Relaxed surfaces of Cd2HgTe3 (Cmc21)

Miller indices refer to the conventional cell with roughly a = 13.8 Å, b = 8.0 Å, c = 7.5 Å. A slab's termination, or an adsorbate's site, needn't be the most stable one. Unless it was free, the lattice is the bulk crystal's, which may come from another functional.

A (110) slab (8 Cd, 4 Hg and 12 Te atoms), relaxed in r2SCAN+rVV10:
24
Lattice="7.563 0 0 0 7.9702 0 0 0 25.8856" pbc="T T F"
Te 2.83 1.473 6.971
Te 6.636 6.511 6.98
Cd 0.272 0.879 7.816
Hg 4.075 7.124 7.771
Cd 3.696 2.636 9.366
Cd 7.489 5.352 9.383
Te 6.545 2.668 9.527
Te 2.774 5.324 9.51
Te 2.771 1.333 11.725
Te 6.543 6.629 11.741
Cd 3.709 6.631 11.843
Hg 7.494 1.335 11.867
Hg 3.713 2.65 14.018
Cd 7.491 5.324 14.043
Te 2.762 5.326 14.144
Te 6.552 2.652 14.161
Te 2.763 1.316 16.359
Te 6.556 6.631 16.375
Cd 7.478 1.349 16.519
Cd 3.707 6.603 16.503
Cd 4.053 3.106 18.07
Hg 0.293 4.831 18.115
Te 6.611 2.512 18.915
Te 2.855 5.444 18.906

A (100) slab (8 Cd, 4 Hg and 12 Te atoms), relaxed in r2SCAN+rVV10 with the first 8 atoms held:
24
Lattice="7.563 0 0 0 7.9699 0 0 0 25.8815" pbc="T T F"
Hg 3.794 1.327 11.789
Te 6.623 1.333 11.789
Hg 0.013 6.643 11.789
Te 2.841 6.637 11.789
Cd 0.003 2.658 14.094
Te 2.828 2.659 14.092
Cd 3.784 5.312 14.094
Te 6.609 5.311 14.092
Te 6.678 1.46 6.998
Te 2.897 6.51 6.998
Cd 4.11 0.876 7.805
Cd 0.329 7.094 7.805
Cd 7.522 2.593 9.412
Cd 3.741 5.377 9.412
Te 2.814 2.679 9.502
Te 6.595 5.29 9.502
Te 6.615 1.314 16.381
Cd 3.766 1.383 16.441
Cd 7.547 6.587 16.441
Te 2.834 6.656 16.381
Hg 0.354 3.13 18.09
Hg 4.136 4.84 18.09
Te 2.916 2.507 18.867
Te 6.698 5.462 18.867

A (310) slab (12 Cd, 6 Hg and 18 Te atoms), relaxed in r2SCAN+rVV10:
36
Lattice="7.563 0 0 0 13.8044 0 0 0 23.6838" pbc="T T F"
Te 2.907 0.025 6.905
Te 2.918 4.605 6.92
Te 2.939 9.17 6.906
Cd 0.399 4.614 7.933
Hg 0.429 9.262 7.906
Cd 0.386 13.778 7.931
Hg 3.465 11.507 8.349
Cd 3.606 2.314 8.392
Cd 3.621 6.88 8.411
Te 6.52 2.301 8.557
Te 6.531 6.925 8.564
Te 6.484 11.502 8.58
Te 2.756 2.293 11.104
Te 2.743 6.909 11.107
Te 2.748 11.5 11.104
Cd 7.468 6.911 11.244
Cd 7.477 11.502 11.239
Hg 7.475 2.301 11.258
Hg 3.694 4.601 12.425
Cd 3.695 9.205 12.445
Cd 3.687 13.795 12.439
Te 6.538 4.609 12.58
Te 6.529 9.207 12.58
Te 6.525 13.798 12.577
Te 2.739 4.601 15.126
Te 2.702 9.205 15.104
Te 2.75 13.781 15.12
Cd 7.403 0.022 15.273
Cd 7.388 4.588 15.292
Hg 7.247 9.199 15.335
Cd 4.18 2.288 15.751
Cd 4.167 6.928 15.752
Hg 4.21 11.445 15.778
Te 6.699 2.297 16.764
Te 6.688 6.877 16.779
Te 6.721 11.537 16.778

A (010) slab (12 Cd, 6 Hg and 18 Te atoms), relaxed in r2SCAN+rVV10:
36
Lattice="7.563 0 0 0 13.8049 0 0 0 23.6827" pbc="T T F"
Te 6.688 2.339 6.904
Te 6.73 6.902 6.917
Te 6.688 11.466 6.904
Cd 4.163 2.287 7.917
Hg 4.222 6.902 7.913
Cd 4.163 11.518 7.917
Hg 7.239 0 8.324
Cd 7.395 4.611 8.412
Cd 7.395 9.194 8.412
Te 2.699 0 8.541
Te 2.743 4.609 8.578
Te 2.743 9.196 8.578
Te 6.549 0 11.093
Te 6.528 4.612 11.113
Te 6.528 9.193 11.113
Hg 3.712 0 11.205
Cd 3.691 4.597 11.26
Cd 3.691 9.208 11.26
Cd 7.472 2.305 12.423
Cd 7.472 11.5 12.423
Hg 7.494 6.902 12.478
Te 2.746 2.29 12.57
Te 2.768 6.902 12.59
Te 2.746 11.514 12.57
Te 6.525 2.294 15.104
Te 6.48 6.902 15.142
Te 6.525 11.511 15.104
Cd 3.613 2.292 15.271
Cd 3.613 11.513 15.271
Hg 3.457 6.902 15.359
Hg 0.441 0 15.769
Cd 0.381 4.616 15.766
Cd 0.381 9.189 15.766
Te 2.948 0 16.766
Te 2.907 4.563 16.779
Te 2.907 9.241 16.779
